Relaxed structures from a DFT study of Ni on Rh's site in Rh (Fm-3m)

They can include metastable forms and reference structures, such as a clean host or a free molecule. Learned potentials proposed many of the starting structures, and made any amorphous part.

A periodic cell (NiRh107, net moment 2.5 μB), relaxed in r2SCAN:
108
Lattice="0 0 11.4004 11.4004 0 0 0 11.4004 0" pbc="T T T"
Rh 3.806 0 0
Ni 7.6 0 0
Rh 11.395 0 0
Rh 1.9 1.9 0
Rh 5.713 1.887 0
Rh 9.487 1.887 0
Rh 3.803 3.797 0
Rh 7.6 3.794 0
Rh 11.397 3.797 0
Rh 1.9 5.7 0
Rh 5.701 5.7 0
Rh 9.5 5.7 0
Rh 3.803 7.604 0
Rh 7.6 7.606 0
Rh 11.397 7.604 0
Rh 1.9 9.501 0
Rh 5.713 9.514 0
Rh 9.487 9.514 0
Rh 1.9 0 1.9
Rh 5.713 0 1.887
Rh 9.487 0 1.887
Rh 3.803 1.899 1.899
Rh 7.6 1.887 1.887
Rh 11.398 1.899 1.899
Rh 1.9 3.801 1.9
Rh 5.701 3.798 1.899
Rh 9.5 3.798 1.899
Rh 0.001 5.7 1.9
Rh 3.8 5.7 1.9
Rh 7.6 5.7 1.9
Rh 1.9 7.6 1.9
Rh 5.701 7.603 1.899
Rh 9.5 7.603 1.899
Rh 3.803 9.501 1.899
Rh 7.6 9.514 1.887
Rh 11.398 9.501 1.899
Rh 3.803 0 3.797
Rh 7.6 0 3.794
Rh 11.397 0 3.797
Rh 1.9 1.9 3.801
Rh 5.701 1.899 3.798
Rh 9.5 1.899 3.798
Rh 3.801 3.799 3.799
Rh 7.6 3.797 3.797
Rh 11.399 3.799 3.799
Rh 1.9 5.7 3.8
Rh 5.7 5.7 3.801
Rh 9.501 5.7 3.801
Rh 3.801 7.602 3.799
Rh 7.6 7.604 3.797
Rh 11.399 7.602 3.799
Rh 1.9 9.5 3.801
Rh 5.701 9.501 3.798
Rh 9.5 9.501 3.798
Rh 1.9 0 5.7
Rh 5.701 0 5.7
Rh 9.5 0 5.7
Rh 0.001 1.9 5.7
Rh 3.8 1.9 5.7
Rh 7.6 1.9 5.7
Rh 1.9 3.8 5.7
Rh 5.7 3.801 5.7
Rh 9.501 3.801 5.7
Rh 0 5.7 5.7
Rh 3.8 5.7 5.7
Rh 7.6 5.7 5.7
Rh 1.9 7.6 5.7
Rh 5.7 7.6 5.7
Rh 9.501 7.6 5.7
Rh 0.001 9.5 5.7
Rh 3.8 9.5 5.7
Rh 7.6 9.501 5.7
Rh 3.803 0 7.604
Rh 7.6 0 7.606
Rh 11.397 0 7.604
Rh 1.9 1.9 7.6
Rh 5.701 1.899 7.603
Rh 9.5 1.899 7.603
Rh 3.801 3.799 7.602
Rh 7.6 3.797 7.604
Rh 11.399 3.799 7.602
Rh 1.9 5.7 7.6
Rh 5.7 5.7 7.6
Rh 9.501 5.7 7.6
Rh 3.801 7.602 7.602
Rh 7.6 7.604 7.604
Rh 11.399 7.602 7.602
Rh 1.9 9.5 7.6
Rh 5.701 9.501 7.603
Rh 9.5 9.501 7.603
Rh 1.9 0 9.501
Rh 5.713 0 9.514
Rh 9.487 0 9.514
Rh 3.803 1.899 9.501
Rh 7.6 1.887 9.514
Rh 11.398 1.899 9.501
Rh 1.9 3.801 9.5
Rh 5.701 3.798 9.501
Rh 9.5 3.798 9.501
Rh 0.001 5.7 9.5
Rh 3.8 5.7 9.5
Rh 7.6 5.7 9.501
Rh 1.9 7.6 9.5
Rh 5.701 7.603 9.501
Rh 9.5 7.603 9.501
Rh 3.803 9.501 9.501
Rh 7.6 9.514 9.514
Rh 11.398 9.501 9.501
